Relaxed structures: PbTiO3/SrHf0.5Ti0.5O3 on SrTiO3(001)

Each layer is strained to the substrate's lattice, and an alloy is one ordered cell. In a superlattice, the layers' middles were held while the interfaces relaxed.

Bulk SrHf0.5Ti0.5O3, strained in its (001) plane, started from a⁻a⁻c⁺ tilts (SrHf0.5Ti0.5O3), relaxed in r2SCAN:
{"group": "P2_1/c", "cell": {"a": 5.524, "b": 5.524, "c": 9.853, "beta": 124.07}, "sites": [["Hf", "2a", 0, 0, 0], ["O", "4e", 0.2264, 0.0041, 0.2552], ["O", "4e", 0.2299, 0.7004, 0.0147], ["O", "4e", 0.3143, 0.2149, 0.0145], ["Sr", "4e", 0.2509, 0.0122, 0.7501], ["Ti", "2d", 0.5, 0, 0.5]]}

A superlattice of the two layers (6 Hf, 72 O, 11 Pb, 13 Sr and 18 Ti atoms), relaxed in r2SCAN:
120
Lattice="5.524 0 0 0 5.524 0 0.0018 -0.0012 48.3582" pbc="T T T"
Pb 2.932 0.158 1.947
O 2.693 2.695 1.943
Pb 0.158 2.929 1.947
O 5.456 5.45 1.945
Ti 0.066 0.064 3.928
O 1.374 1.314 3.947
O 4.099 1.336 3.93
Ti 2.824 2.826 3.946
O 1.282 4.041 3.936
O 4.077 4.131 3.944
Pb 2.871 0.105 5.932
O 2.722 2.714 5.933
Pb 0.1 2.868 5.935
O 5.472 5.475 5.934
Ti 0 -0.001 7.928
O 4.038 1.275 7.93
O 1.276 1.485 7.925
Ti 2.762 2.761 7.928
O 4.248 4.037 7.93
O 1.486 4.247 7.925
Pb 0 2.761 9.91
O 2.758 2.761 9.91
O 0.004 5.523 9.91
Pb 2.762 5.523 9.91
O 1.486 1.275 11.894
O 4.248 1.485 11.889
Ti 2.762 2.761 11.892
O 1.276 4.037 11.894
O 4.038 4.247 11.889
Ti 0 5.523 11.892
O 2.766 2.761 13.874
Pb 5.524 2.761 13.874
Pb 2.762 5.523 13.874
O 5.52 5.523 13.874
O 1.347 1.474 15.843
O 4.237 4.112 15.848
Ti 5.475 5.468 15.849
O 4.137 1.374 15.872
Ti 2.706 2.709 15.866
O 1.496 4.26 15.851
O 0.069 0.061 17.842
Pb 5.368 2.616 17.837
O 2.821 2.832 17.843
Pb 2.626 5.377 17.841
O 4.258 1.498 19.828
O 1.377 4.138 19.846
Ti 5.468 5.467 19.816
O 1.496 1.334 19.861
Ti 2.697 2.708 19.864
O 4.098 4.254 19.856
O 5.523 0.049 21.783
Pb 5.439 2.713 21.791
O 2.819 2.767 21.825
Sr 2.734 5.497 21.769
O 1.696 4.372 23.85
O 3.833 1.151 23.862
O 1.168 1.678 23.881
Ti 2.751 2.758 23.863
O 4.361 3.84 23.894
Hf 5.521 5.516 23.862
O 0.008 0 25.942
Sr 2.764 0 25.893
O 2.755 2.761 25.853
Sr 5.524 2.755 25.904
O 1.605 1.075 27.941
O 4.446 1.602 27.936
Hf 2.761 2.761 27.937
O 1.075 3.915 27.942
O 3.918 4.446 27.933
Ti 5.524 5.522 27.938
O 5.521 5.522 29.934
O 2.767 2.762 30.019
Sr 5.524 2.76 29.977
Sr 2.764 5.522 29.976
O 3.837 1.154 32.018
O 1.156 1.686 32.012
Ti 2.763 2.76 32.016
O 4.369 3.835 32.019
O 1.688 4.367 32.013
Hf 0.001 5.522 32.016
O 2.759 2.76 34.016
O 0.005 -0.001 34.101
Sr 0.002 2.76 34.058
Sr 2.762 5.522 34.058
O 1.608 1.073 36.104
O 4.451 1.605 36.099
Hf 2.763 2.761 36.101
O 1.075 3.916 36.104
O 3.918 4.448 36.098
Ti 0.001 5.523 36.101
Sr 2.764 -0.001 38.144
Sr 5.524 2.761 38.144
O 5.521 5.522 38.101
O 2.767 2.761 38.187
O 3.836 1.152 40.193
O 1.155 1.687 40.189
Ti 2.763 2.759 40.189
O 4.371 3.833 40.194
O 1.689 4.367 40.191
Hf 5.525 5.522 40.193
Sr 0.002 2.759 42.243
O 2.761 2.758 42.194
Sr 2.764 5.52 42.243
O 0.001 5.522 42.285
Ti 0.003 -0.001 44.289
O 1.61 1.064 44.289
O 4.455 1.605 44.293
Hf 2.764 2.76 44.277
O 1.07 3.911 44.29
O 3.915 4.45 44.289
O 5.513 5.512 46.315
Sr 2.779 0.011 46.371
O 2.751 2.744 46.351
Sr 0.017 2.778 46.37
Ti 0.056 0.055 48.262
O 4.045 1.277 48.284
O 1.3 1.4 48.251
Ti 2.82 2.814 48.309
O 1.384 4.143 48.278
O 4.166 4.059 48.254
